Relaxed structures from a DFT study of the I2 stacking fault on (0001) in a random wurtzite Zn0.667Mg0.333O alloy

They can include metastable forms and reference structures, such as a clean host or a free molecule. Learned potentials proposed many of the starting structures, and made any amorphous part.

The alloy (Mg24O72Zn48), relaxed in r2SCAN:
144
Lattice="9.7383 -5.6224 0 0 11.2448 0 1.6231 -0.9371 15.5809" pbc="T T T"
Zn 8.114 -4.682 0.288
Zn 6.498 -1.891 0.292
Zn 9.742 -1.877 0.295
Zn 1.631 0.938 0.303
Zn 4.869 0.928 0.293
Mg 8.1 0.908 0.273
Mg 6.455 3.736 0.267
Zn 3.233 3.767 0.288
Mg 9.746 3.755 0.286
Zn 1.628 6.568 0.288
Mg 4.853 6.567 0.289
Zn 3.247 9.368 0.293
O 8.113 0.935 2.245
O 6.486 3.742 2.241
O 3.244 -1.872 2.271
O 6.496 -1.88 2.272
O 9.742 -1.86 2.273
O 1.631 0.938 2.277
O 4.852 0.938 2.271
O 9.732 3.745 2.256
O 3.246 3.763 2.266
O 1.623 6.578 2.269
O 4.881 6.564 2.257
O 8.124 6.551 2.272
Zn 6.51 -3.756 2.899
Zn 9.742 -3.736 2.882
Zn 4.876 -0.938 2.89
Zn 8.11 -0.926 2.895
Mg 3.24 1.899 2.869
Zn 6.487 1.866 2.876
Mg 9.724 1.872 2.87
Zn 1.633 4.708 2.887
Zn 4.877 4.69 2.888
Mg 8.103 4.67 2.867
Zn 3.263 7.49 2.898
Mg 1.612 10.304 2.87
O 3.244 1.87 4.845
O 9.751 1.885 4.848
O 8.134 4.683 4.845
O 6.504 -3.755 4.884
O 9.75 -3.751 4.874
O 1.626 -0.932 4.853
O 4.862 -0.943 4.878
O 8.114 -0.934 4.882
O 6.489 1.874 4.868
O 1.625 4.705 4.875
O 4.878 4.69 4.874
O 3.257 7.516 4.882
Mg 9.743 -5.623 5.491
Mg 4.892 -2.811 5.489
Zn 8.133 -2.814 5.495
Mg 3.248 0.006 5.487
Zn 6.482 0 5.493
Zn 9.729 0.02 5.5
Zn 1.634 2.83 5.486
Zn 4.855 2.811 5.486
Zn 8.116 2.806 5.486
Zn 3.256 5.636 5.494
Zn 6.521 5.604 5.499
Mg 1.628 8.444 5.491
O 9.765 -5.637 7.463
O 8.118 -2.819 7.49
O 3.224 0.005 7.461
O 6.483 0 7.488
O 9.753 0.017 7.488
O 1.627 2.808 7.475
O 4.86 2.808 7.473
O 8.133 2.812 7.473
O 3.257 5.644 7.485
O 6.493 5.615 7.491
O 1.611 8.433 7.466
O 4.862 8.417 7.465
Zn 3.243 -1.872 8.093
Zn 6.475 -1.885 8.095
Zn 9.746 -1.863 8.087
Mg 1.619 0.946 8.111
Zn 4.843 0.931 8.099
Zn 8.11 0.938 8.096
Zn 6.497 3.723 8.086
Zn 3.242 3.769 8.086
Mg 9.743 3.75 8.115
Zn 8.143 6.531 8.088
Mg 1.64 6.571 8.101
Mg 4.88 6.557 8.112
O 3.241 -1.871 10.081
O 6.506 -1.876 10.072
O 9.732 -1.862 10.071
O 1.613 0.936 10.069
O 4.863 0.933 10.078
O 8.123 0.917 10.08
O 6.497 3.735 10.069
O 9.737 3.736 10.078
O 3.242 3.762 10.077
O 8.116 6.541 10.07
O 1.621 6.566 10.065
O 4.894 6.552 10.08
Zn 4.879 -2.808 10.687
Mg 8.127 -2.832 10.65
Zn 3.231 0.012 10.705
Mg 6.487 -0.003 10.662
Mg 9.756 0.004 10.689
Zn 1.611 2.813 10.682
Zn 4.866 2.811 10.685
Zn 8.114 2.788 10.698
Mg 6.509 5.597 10.685
Zn 9.737 5.61 10.702
Zn 3.247 5.651 10.698
Zn 1.62 8.427 10.72
O 8.109 -2.823 12.625
O 6.478 0.003 12.634
O 4.859 -2.8 12.666
O 3.259 0.011 12.679
O 9.739 -0.012 12.662
O 1.623 2.811 12.659
O 4.852 2.816 12.667
O 8.107 2.802 12.683
O 3.249 5.632 12.674
O 6.481 5.63 12.654
O 9.737 5.614 12.676
O 1.628 8.438 12.699
Mg 3.252 -1.854 13.276
Zn 6.5 -1.871 13.263
Zn 9.723 -1.901 13.277
Zn 1.623 0.939 13.274
Zn 8.103 0.908 13.284
Mg 4.88 0.951 13.278
Zn 9.728 3.743 13.307
Mg 3.232 3.76 13.259
Zn 6.476 3.756 13.278
Zn 1.618 6.55 13.302
Mg 4.868 6.579 13.264
Zn 8.111 6.558 13.285
O 3.245 -1.872 15.249
O 6.499 -1.881 15.246
O 3.235 3.756 15.23
O 4.872 6.562 15.233
O 9.736 -1.89 15.25
O 1.626 0.934 15.256
O 4.873 0.946 15.251
O 8.116 0.928 15.258
O 9.724 3.732 15.288
O 6.482 3.765 15.257
O 8.103 6.548 15.258
O 1.603 6.56 15.284

The alloy (Mg24O72Zn48), relaxed in r2SCAN:
144
Lattice="9.7383 -5.6224 0 0 11.2448 0 -1.6231 -0.9371 15.5816" pbc="T T T"
Zn 8.114 -4.681 0.287
Zn 3.249 -1.879 0.291
Zn 6.5 -1.888 0.288
Zn 1.631 0.939 0.302
Zn 4.872 0.928 0.294
Mg 8.104 0.911 0.274
Zn 0.005 3.746 0.293
Mg 6.459 3.736 0.271
Zn 3.235 3.762 0.29
Zn 1.632 6.565 0.287
Mg 4.856 6.564 0.289
Mg 0.01 9.377 0.286
O 8.121 0.944 2.244
O 6.496 3.744 2.244
O 8.119 -4.687 2.269
O 3.249 -1.879 2.27
O 6.498 -1.869 2.269
O 1.628 0.937 2.277
O 4.856 0.936 2.272
O 3.247 3.749 2.268
O 0.004 3.765 2.271
O 1.635 6.571 2.268
O 4.887 6.555 2.257
O 0.003 9.368 2.256
Zn 6.503 -3.739 2.894
Mg 1.622 -0.941 2.866
Zn 4.873 -0.941 2.888
Zn 8.113 -0.917 2.892
Zn 0 1.889 2.88
Mg 3.241 1.883 2.874
Zn 6.489 1.866 2.881
Zn 1.638 4.701 2.886
Zn 4.875 4.678 2.888
Mg 8.116 4.679 2.868
Mg 0.003 7.493 2.87
Zn 3.276 7.485 2.898
O 1.61 -0.948 4.848
O 0.009 7.522 4.849
O 6.501 -3.749 4.878
O 4.86 -0.935 4.879
O 8.115 -0.914 4.876
O -0.004 1.873 4.871
O 3.236 1.871 4.852
O 6.501 1.884 4.87
O 1.626 4.694 4.875
O 4.883 4.681 4.874
O 8.119 4.691 4.85
O 3.252 7.493 4.884
Zn 4.88 -2.813 5.497
Zn 8.121 -2.786 5.486
Mg 0.005 0.001 5.487
Zn 3.22 -0.003 5.491
Zn 6.475 0.011 5.498
Zn 1.617 2.817 5.489
Zn 4.855 2.795 5.488
Mg 8.124 2.822 5.489
Zn 3.264 5.611 5.5
Mg 6.5 5.623 5.487
Zn 0.007 5.652 5.492
Mg 1.637 8.437 5.497
O 4.869 -2.819 7.492
O 8.118 -2.813 7.478
O -0.023 0.004 7.461
O 3.232 -0.001 7.484
O 6.504 0.016 7.488
O 1.614 2.809 7.475
O 4.884 2.81 7.475
O 8.103 2.81 7.464
O 0.009 5.647 7.482
O 3.244 5.616 7.493
O 6.52 5.608 7.461
O 1.613 8.418 7.469
Mg 8.111 -4.675 8.11
Zn 3.227 -1.885 8.097
Zn 6.497 -1.863 8.089
Zn 1.595 0.932 8.098
Zn 4.86 0.936 8.096
Mg 8.128 0.949 8.1
Zn 3.25 3.725 8.088
Mg 6.495 3.75 8.111
Zn -0.006 3.772 8.084
Zn 4.897 6.53 8.087
Mg 1.632 6.557 8.115
Zn -0.007 9.373 8.097
O 8.105 -4.686 10.068
O 3.259 -1.876 10.072
O 6.485 -1.862 10.072
O 1.616 0.933 10.077
O 4.875 0.916 10.08
O 8.112 0.944 10.064
O 3.251 3.735 10.071
O 6.491 3.736 10.075
O -0.005 3.763 10.075
O 4.869 6.541 10.07
O 1.647 6.552 10.082
O -0.006 9.374 10.083
Mg 4.88 -2.832 10.65
Zn 8.103 -2.809 10.681
Zn -0.016 0.013 10.706
Mg 3.239 -0.003 10.664
Mg 6.509 0.004 10.689
Zn 1.619 2.812 10.685
Zn 4.868 2.788 10.697
Zn 8.11 2.805 10.72
Mg 3.263 5.597 10.686
Zn 6.49 5.609 10.701
Zn -0.001 5.651 10.699
Zn 1.632 8.437 10.688
O 4.864 -2.822 12.625
O 3.232 0.003 12.635
O 8.116 -2.811 12.658
O 0.013 0.01 12.679
O 6.494 -0.011 12.662
O 1.607 2.815 12.667
O 4.862 2.802 12.682
O 8.121 2.816 12.699
O 0.004 5.631 12.675
O 3.236 5.628 12.655
O 6.491 5.614 12.675
O 1.614 8.444 12.667
Zn 8.116 -4.684 13.274
Zn 3.255 -1.87 13.263
Zn 6.479 -1.9 13.276
Zn 4.858 0.908 13.285
Zn 8.111 0.928 13.302
Mg 1.635 0.951 13.278
Zn 6.482 3.743 13.307
Mg -0.012 3.759 13.259
Zn 3.231 3.755 13.279
Mg 1.623 6.578 13.264
Zn 4.865 6.558 13.284
Mg 0.006 9.39 13.277
O 3.253 -1.88 15.246
O 6.492 -1.888 15.249
O -0.007 3.754 15.231
O 1.629 6.56 15.233
O 8.119 -4.688 15.256
O 1.629 0.943 15.251
O 4.872 0.928 15.259
O 8.1 0.937 15.285
O 6.48 3.733 15.288
O 3.238 3.761 15.259
O 4.857 6.549 15.258
O 0.001 9.372 15.25

The alloy (Mg24O72Zn48), relaxed in r2SCAN:
144
Lattice="9.7383 -5.6224 0 0 11.2448 0 0 1.8741 15.5804" pbc="T T T"
Zn 6.502 -1.891 0.29
Zn 1.632 0.938 0.307
Zn 4.874 0.925 0.294
Mg 8.105 0.91 0.275
Zn 0.005 3.742 0.297
Mg 6.456 3.735 0.269
Zn 3.233 3.763 0.29
Zn 1.628 6.566 0.287
Mg 4.852 6.564 0.285
Zn 8.115 6.564 0.291
Mg 0.007 9.38 0.286
Zn 3.249 9.369 0.29
O 8.123 0.944 2.247
O 6.486 3.742 2.244
O 6.505 -1.88 2.27
O 1.635 0.934 2.281
O 4.866 0.929 2.272
O 9.733 3.75 2.256
O 0.006 3.755 2.274
O 3.244 3.752 2.267
O 1.624 6.577 2.269
O 4.875 6.557 2.253
O 8.12 6.553 2.274
O 3.25 9.373 2.268
Zn 4.885 -0.95 2.892
Zn 8.118 -0.917 2.892
Zn 0.005 1.876 2.896
Mg 3.254 1.885 2.869
Zn 6.494 1.866 2.882
Mg 9.735 1.883 2.875
Zn 1.633 4.709 2.886
Zn 4.872 4.683 2.887
Mg 8.103 4.673 2.868
Zn 3.263 7.495 2.889
Zn 6.494 7.489 2.893
Mg 1.616 10.297 2.869
O 3.237 1.866 4.847
O 8.127 4.694 4.847
O 1.631 10.331 4.85
O 4.874 -0.939 4.881
O 8.125 -0.933 4.876
O 0.006 1.88 4.886
O 6.491 1.878 4.874
O 1.62 4.689 4.873
O 4.863 4.682 4.873
O 0 7.519 4.852
O 3.247 7.507 4.876
O 6.503 7.492 4.877
Mg 8.118 -2.804 5.482
Mg 3.258 0.003 5.494
Zn 6.502 0.001 5.494
Mg 1.636 2.818 5.485
Zn 4.85 2.801 5.49
Zn 8.108 2.826 5.5
Zn 3.239 5.633 5.489
Zn 6.493 5.606 5.488
Zn 0.005 5.656 5.491
Zn 4.885 8.424 5.5
Zn 1.622 8.459 5.494
Mg 0.007 11.247 5.491
O 8.142 -2.823 7.458
O 3.236 -0.016 7.466
O 6.492 -0.007 7.489
O 1.604 2.817 7.46
O 4.858 2.809 7.484
O 8.128 2.827 7.486
O 0.003 5.622 7.478
O 3.238 5.621 7.477
O 6.509 5.622 7.475
O 9.726 5.62 7.465
O 4.867 8.428 7.493
O 1.63 8.458 7.481
Zn 6.52 -1.903 8.086
Mg 9.735 -1.865 8.107
Zn 1.616 0.941 8.095
Zn 4.85 0.926 8.097
Zn 8.119 0.948 8.089
Zn 3.221 3.744 8.098
Zn 6.484 3.748 8.095
Zn 4.876 6.536 8.087
Zn 1.619 6.582 8.086
Mg 8.119 6.564 8.111
Mg 0.013 9.382 8.103
Mg 3.254 9.369 8.114
O 6.492 -1.891 10.069
O 9.728 -1.874 10.066
O 1.617 0.941 10.082
O 4.882 0.935 10.072
O 8.108 0.949 10.072
O 3.24 3.745 10.077
O 6.499 3.727 10.079
O 9.735 3.755 10.066
O 4.874 6.546 10.071
O 8.114 6.548 10.075
O 1.619 6.574 10.076
O 3.27 9.363 10.081
Zn 8.114 -2.823 10.699
Zn 3.255 0.004 10.687
Mg 6.503 -0.021 10.651
Zn 9.726 0.002 10.681
Zn 1.607 2.825 10.704
Mg 4.863 2.809 10.663
Mg 8.132 2.815 10.69
Zn 3.243 5.623 10.685
Zn 6.492 5.6 10.696
Zn 9.734 5.617 10.719
Mg 4.886 8.409 10.685
Zn 1.622 8.462 10.699
O 6.487 -0.012 12.625
O 4.855 2.814 12.635
O 8.114 -2.82 12.674
O 3.236 0.011 12.666
O 1.636 2.822 12.678
O 8.117 2.799 12.663
O 0 5.622 12.658
O 3.229 5.626 12.667
O 6.485 5.612 12.681
O 1.626 8.442 12.675
O 4.858 8.44 12.654
O 0.005 11.25 12.699
Zn 6.489 -1.876 13.284
Zn 4.878 0.94 13.262
Zn 8.102 0.91 13.277
Mg 1.629 0.958 13.276
Zn 0 3.75 13.274
Zn 6.481 3.719 13.284
Zn 9.733 3.74 13.301
Mg 3.258 3.761 13.279
Mg 1.609 6.57 13.259
Zn 4.853 6.566 13.277
Zn 8.104 6.555 13.307
Mg 3.245 9.389 13.263
O 1.623 0.938 15.249
O 4.879 0.928 15.244
O 1.613 6.566 15.231
O 3.249 9.372 15.232
O 6.48 -1.887 15.258
O 8.117 0.922 15.251
O 0.004 3.743 15.255
O 6.496 3.739 15.259
O 3.253 3.753 15.253
O 9.721 3.751 15.283
O 8.1 6.544 15.288
O 4.859 6.572 15.256

The alloy (Mg24O72Zn48), relaxed in r2SCAN:
144
Lattice="9.7383 -5.6224 0 0 11.2448 0 -1.6231 0.9371 15.5792" pbc="T T T"
Zn 8.114 -4.682 0.302
Zn 6.501 -1.89 0.286
Zn 1.632 0.939 0.316
Zn 4.873 0.93 0.29
Mg 8.105 0.909 0.274
Zn 0.008 3.742 0.294
Mg 6.459 3.737 0.27
Zn 3.234 3.764 0.287
Zn 1.628 6.562 0.286
Mg 4.852 6.565 0.285
Mg 0.008 9.377 0.301
Zn 3.245 9.368 0.304
O 8.124 0.935 2.244
O 6.491 3.743 2.242
O 3.245 -1.873 2.285
O 6.499 -1.874 2.264
O 1.636 0.939 2.295
O 4.866 0.941 2.266
O 0.008 3.758 2.27
O 3.252 3.754 2.263
O 1.626 6.565 2.265
O 4.876 6.558 2.251
O 8.115 6.555 2.288
O -0.004 9.365 2.276
Zn 6.485 -3.742 2.894
Zn 4.884 -0.933 2.879
Zn 8.115 -0.928 2.887
Zn 0.001 1.887 2.89
Mg 3.258 1.892 2.871
Zn 6.501 1.866 2.875
Zn 1.64 4.697 2.883
Zn 4.879 4.686 2.885
Mg 8.102 4.673 2.874
Mg 0 7.485 2.876
Zn 3.26 7.482 2.89
Mg 1.614 10.305 2.88
O 3.251 1.875 4.841
O 8.127 4.694 4.843
O 0.005 7.504 4.847
O 6.485 -3.743 4.87
O 1.625 -0.93 4.852
O 4.869 -0.925 4.859
O 8.122 -0.941 4.865
O 0.001 1.865 4.873
O 6.511 1.878 4.857
O 1.634 4.683 4.865
O 4.878 4.688 4.863
O 3.237 7.507 4.867
Mg 3.25 -1.86 5.461
Zn 6.483 -1.861 5.481
Mg 1.636 0.943 5.468
Zn 8.135 0.931 5.487
Zn 4.88 0.955 5.475
Zn 0.012 3.741 5.479
Zn 3.262 3.738 5.485
Zn 6.511 3.755 5.484
Zn 1.616 6.554 5.49
Zn 4.851 6.567 5.483
Mg 8.106 6.561 5.465
Mg 0.004 9.377 5.469
O 1.617 0.935 7.448
O 8.094 6.564 7.446
O 0.003 9.362 7.449
O 3.234 9.369 7.44
O 6.5 -1.881 7.468
O 4.869 0.938 7.462
O 8.121 0.947 7.472
O -0.006 3.745 7.469
O 3.247 3.741 7.47
O 6.507 3.753 7.471
O 1.622 6.58 7.478
O 4.87 6.555 7.47
Zn 4.859 -2.805 8.076
Mg 8.119 -2.818 8.086
Zn 3.239 -0.006 8.086
Zn 6.498 -0.005 8.081
Zn 1.616 2.807 8.09
Zn 4.884 2.817 8.089
Mg 8.124 2.818 8.088
Zn 0.007 5.617 8.084
Zn 3.238 5.618 8.081
Mg 6.486 5.62 8.091
Mg 1.621 8.454 8.106
Zn -0.019 11.243 8.077
O 8.105 -2.815 10.055
O 3.263 0.001 10.069
O 6.481 0.012 10.072
O 1.623 2.804 10.077
O 4.88 2.788 10.081
O 8.11 2.816 10.059
O -0.005 5.633 10.081
O 3.25 5.616 10.073
O 6.491 5.612 10.064
O 1.647 8.429 10.078
O 4.859 8.423 10.067
O -0.007 11.247 10.074
Mg 4.878 -0.956 10.669
Zn 1.633 -0.928 10.685
Zn 8.099 -0.94 10.675
Zn -0.016 1.887 10.699
Mg 3.245 1.871 10.676
Mg 6.511 1.876 10.704
Zn 1.623 4.683 10.684
Zn 4.869 4.664 10.69
Zn 8.109 4.68 10.715
Zn -0.001 7.526 10.696
Mg 3.26 7.475 10.702
Zn 6.485 7.486 10.688
O 4.862 -0.948 12.639
O 3.233 1.877 12.644
O 1.61 -0.923 12.666
O 8.114 -0.941 12.655
O 0.011 1.883 12.675
O 6.495 1.862 12.672
O 1.607 4.688 12.666
O 4.864 4.678 12.678
O 8.12 4.692 12.695
O 0.003 7.507 12.673
O 3.233 7.505 12.666
O 6.49 7.488 12.666
Zn 8.114 -2.813 13.274
Mg 0.003 0.022 13.281
Zn 3.25 0.003 13.27
Zn 6.482 -0.028 13.28
Mg 1.631 2.824 13.279
Zn 4.859 2.786 13.286
Zn 8.113 2.807 13.304
Mg -0.014 5.633 13.252
Zn 3.231 5.626 13.277
Zn 6.483 5.619 13.307
Zn 4.869 8.429 13.288
Mg 1.619 8.456 13.267
O -0.009 5.627 15.224
O 1.624 8.439 15.235
O 8.119 -2.819 15.258
O -0.003 0.002 15.258
O 3.25 -0.008 15.251
O 6.495 -0.016 15.251
O 1.625 2.816 15.252
O 4.874 2.803 15.259
O 8.099 2.815 15.286
O 3.238 5.635 15.255
O 6.482 5.608 15.291
O 4.86 8.419 15.261

The alloy (Mg24O72Zn48), relaxed in r2SCAN:
144
Lattice="9.7383 -5.6224 0 0 11.2448 0 0 -1.8741 15.5788" pbc="T T T"
Zn 8.114 -4.683 0.301
Zn 3.245 -1.878 0.305
Zn 6.5 -1.889 0.285
Zn 1.632 0.938 0.317
Zn 4.873 0.929 0.291
Mg 8.105 0.909 0.274
Zn 0.008 3.743 0.294
Mg 6.458 3.737 0.271
Zn 3.234 3.765 0.287
Zn 1.628 6.562 0.287
Mg 4.851 6.565 0.284
Mg 0.008 9.377 0.301
O 8.122 0.935 2.243
O 6.491 3.744 2.244
O 4.875 6.558 2.249
O 8.114 -4.691 2.287
O 3.243 -1.874 2.286
O 6.498 -1.871 2.263
O 1.637 0.938 2.297
O 4.866 0.939 2.268
O 9.734 3.74 2.277
O 0.008 3.758 2.271
O 3.251 3.755 2.263
O 1.626 6.564 2.266
Zn 6.485 -3.74 2.887
Mg 1.612 -0.941 2.881
Zn 4.881 -0.935 2.884
Zn 8.115 -0.927 2.888
Zn 0.001 1.886 2.889
Mg 3.26 1.893 2.87
Zn 6.499 1.867 2.875
Mg 9.736 1.86 2.875
Zn 1.639 4.696 2.888
Zn 4.877 4.687 2.884
Mg 8.104 4.673 2.875
Zn 3.26 7.481 2.891
O 3.254 1.878 4.839
O 8.129 4.696 4.846
O 0.002 7.5 4.844
O 6.484 -3.738 4.862
O 1.624 -0.933 4.855
O 4.864 -0.929 4.865
O 8.121 -0.939 4.864
O 0 1.859 4.871
O 6.506 1.882 4.857
O 1.629 4.681 4.869
O 4.874 4.691 4.862
O 3.24 7.504 4.868
Mg 8.096 -4.676 5.463
Mg 3.243 -1.867 5.469
Zn 6.486 -1.861 5.481
Mg 1.642 0.944 5.462
Zn 8.125 0.935 5.49
Zn 4.88 0.952 5.475
Zn 0.005 3.73 5.48
Zn 3.26 3.737 5.49
Zn 6.509 3.764 5.478
Zn 1.616 6.56 5.489
Zn 4.863 6.569 5.483
Mg 0.005 9.367 5.471
O 8.131 -4.695 7.441
O 3.24 -1.872 7.449
O 1.613 0.931 7.443
O 6.496 -1.874 7.467
O 4.869 0.932 7.464
O 8.126 0.943 7.473
O 6.498 3.744 7.465
O 0.006 3.754 7.47
O 3.246 3.763 7.476
O 9.719 3.758 7.452
O 1.623 6.557 7.476
O 4.868 6.558 7.469
Zn 4.862 -2.808 8.086
Zn 8.124 -2.827 8.082
Mg 0.006 -0.002 8.099
Zn 3.232 0.005 8.09
Zn 6.502 0.006 8.088
Zn 1.63 2.797 8.083
Zn 4.867 2.808 8.079
Mg 8.112 2.809 8.093
Mg 0.003 5.624 8.081
Mg 3.247 5.637 8.093
Zn 6.503 5.628 8.078
Zn 1.606 8.443 8.083
O 9.729 -5.624 10.062
O 4.886 -2.809 10.071
O 8.104 -2.801 10.071
O 3.245 -0.004 10.075
O 6.501 -0.023 10.08
O 9.731 0.003 10.055
O 1.619 2.821 10.078
O 4.875 2.806 10.071
O 8.114 2.801 10.065
O 3.271 5.616 10.07
O 6.487 5.612 10.068
O 1.617 8.438 10.08
Mg 6.5 -3.767 10.67
Zn 9.723 -3.748 10.679
Zn 1.609 -0.924 10.704
Mg 4.866 -0.938 10.677
Mg 8.133 -0.935 10.702
Zn 3.247 1.874 10.683
Zn 6.493 1.852 10.691
Zn 9.733 1.866 10.713
Zn 1.622 4.716 10.69
Mg 4.884 4.665 10.698
Zn 8.11 4.674 10.693
Zn 3.256 7.502 10.681
O 6.485 -3.759 12.638
O 4.855 -0.933 12.645
O 1.636 -0.927 12.679
O 8.118 -0.949 12.67
O -0.001 1.871 12.657
O 3.23 1.877 12.666
O 6.487 1.866 12.678
O 1.626 4.696 12.668
O 4.857 4.695 12.663
O 8.114 4.676 12.67
O 0.005 7.502 12.694
O 3.234 7.509 12.663
Zn 4.872 -2.809 13.268
Zn 8.104 -2.839 13.28
Zn 0 -0.001 13.276
Mg 3.254 0.014 13.282
Zn 6.482 -0.025 13.286
Zn 9.737 -0.006 13.303
Mg 1.61 2.823 13.252
Zn 4.855 2.816 13.276
Zn 8.107 2.806 13.308
Mg 3.241 5.644 13.265
Zn 6.491 5.618 13.288
Mg 1.627 8.454 13.28
O 4.872 -2.82 15.249
O 1.614 2.816 15.223
O 3.247 5.627 15.233
O 8.117 -2.827 15.251
O 0.004 -0.008 15.26
O 3.248 0.005 15.254
O 6.497 -0.008 15.259
O 9.722 0.004 15.285
O 4.861 2.824 15.254
O 8.105 2.796 15.291
O 6.482 5.608 15.261
O 1.62 8.435 15.257

The alloy (Mg24O72Zn48), relaxed in r2SCAN:
144
Lattice="9.7383 -5.6224 0 0 11.2448 0 1.6231 0.9371 15.58" pbc="T T T"
Zn 6.499 -1.89 0.285
Zn 9.745 -1.881 0.293
Zn 1.631 0.938 0.318
Zn 4.871 0.929 0.291
Mg 8.104 0.908 0.272
Mg 6.457 3.737 0.27
Zn 3.233 3.763 0.287
Mg 9.746 3.755 0.298
Zn 1.628 6.562 0.286
Mg 4.851 6.565 0.284
Zn 8.113 6.564 0.301
Zn 3.245 9.367 0.306
O 8.121 0.936 2.241
O 6.49 3.743 2.242
O 6.496 -1.872 2.262
O 9.744 -1.866 2.269
O 1.635 0.938 2.297
O 4.863 0.94 2.267
O 9.73 3.74 2.274
O 3.251 3.753 2.263
O 1.627 6.563 2.265
O 4.873 6.558 2.25
O 8.111 6.557 2.287
O 3.242 9.371 2.287
Zn 9.737 -3.737 2.892
Zn 4.881 -0.934 2.884
Zn 8.113 -0.927 2.883
Mg 3.257 1.892 2.873
Zn 6.498 1.866 2.873
Mg 9.737 1.86 2.871
Zn 1.638 4.694 2.884
Zn 4.878 4.686 2.884
Mg 8.101 4.675 2.872
Zn 3.259 7.481 2.894
Zn 6.482 7.505 2.892
Mg 1.608 10.302 2.879
O 3.247 1.875 4.843
O 9.743 1.875 4.84
O 8.125 4.7 4.842
O 9.734 -3.761 4.874
O 4.864 -0.926 4.864
O 8.119 -0.935 4.86
O 6.505 1.879 4.857
O 1.63 4.675 4.864
O 4.879 4.689 4.863
O 3.238 7.504 4.872
O 6.476 7.509 4.867
O 1.615 10.307 4.851
Zn 6.488 -1.856 5.482
Zn 9.736 -1.884 5.478
Mg 1.634 0.934 5.466
Zn 8.131 0.939 5.484
Zn 4.877 0.955 5.479
Zn 3.265 3.742 5.485
Mg 9.729 3.741 5.467
Zn 6.515 3.757 5.477
Zn 1.615 6.546 5.485
Zn 4.855 6.561 5.49
Mg 8.09 6.57 5.464
Mg 3.24 9.385 5.464
O 1.605 0.942 7.448
O 9.757 3.758 7.446
O 8.125 6.55 7.442
O 3.248 9.362 7.446
O 6.49 -1.876 7.469
O 9.751 -1.881 7.467
O 4.863 0.938 7.468
O 8.122 0.942 7.467
O 3.243 3.747 7.47
O 6.501 3.744 7.466
O 1.628 6.572 7.472
O 4.873 6.577 7.479
Zn 8.119 -2.82 8.076
Zn 3.225 -0.005 8.077
Zn 6.494 0.001 8.082
Zn 9.748 -0.008 8.084
Mg 1.631 2.803 8.088
Zn 4.87 2.819 8.087
Zn 8.142 2.825 8.091
Zn 3.254 5.621 8.083
Zn 6.497 5.623 8.082
Mg 9.734 5.618 8.1
Mg 1.628 8.444 8.091
Mg 4.865 8.453 8.099
O 8.109 -2.825 10.067
O 3.24 0.002 10.076
O 6.512 0.002 10.07
O 9.728 0.011 10.074
O 1.615 2.808 10.056
O 4.871 2.807 10.076
O 8.128 2.789 10.08
O 3.242 5.634 10.08
O 6.5 5.617 10.071
O 9.738 5.612 10.069
O 1.617 8.439 10.061
O 4.894 8.429 10.074
Zn 9.734 -3.758 10.692
Mg 8.125 -0.958 10.668
Zn 4.881 -0.928 10.682
Zn 3.235 1.887 10.698
Mg 6.492 1.872 10.675
Mg 9.758 1.876 10.707
Zn 1.609 4.683 10.676
Zn 4.87 4.685 10.682
Zn 8.116 4.664 10.694
Zn 3.247 7.527 10.695
Mg 6.506 7.476 10.701
Zn 1.62 10.303 10.719
O 8.108 -0.949 12.638
O 6.479 1.878 12.644
O 9.737 -3.757 12.669
O 4.857 -0.924 12.664
O 3.259 1.884 12.675
O 9.742 1.862 12.674
O 1.623 4.681 12.656
O 4.854 4.689 12.665
O 8.11 4.678 12.681
O 3.249 7.507 12.672
O 6.479 7.506 12.665
O 1.629 10.314 12.698
Zn 8.115 -2.816 13.289
Mg 3.251 0.022 13.282
Zn 6.496 0.003 13.268
Zn 9.728 -0.03 13.279
Zn 1.624 2.809 13.275
Mg 4.878 2.825 13.279
Zn 8.105 2.786 13.287
Mg 3.233 5.633 13.252
Zn 6.477 5.628 13.277
Zn 9.73 5.619 13.309
Zn 1.622 8.429 13.305
Mg 4.865 8.457 13.266
O 6.494 -0.008 15.25
O 3.237 5.627 15.224
O 4.87 8.439 15.235
O 8.105 -2.825 15.261
O 3.244 0.002 15.258
O 9.74 -0.017 15.251
O 1.626 2.802 15.259
O 4.87 2.816 15.252
O 8.119 2.803 15.26
O 6.483 5.636 15.256
O 9.727 5.608 15.292
O 1.606 8.437 15.287
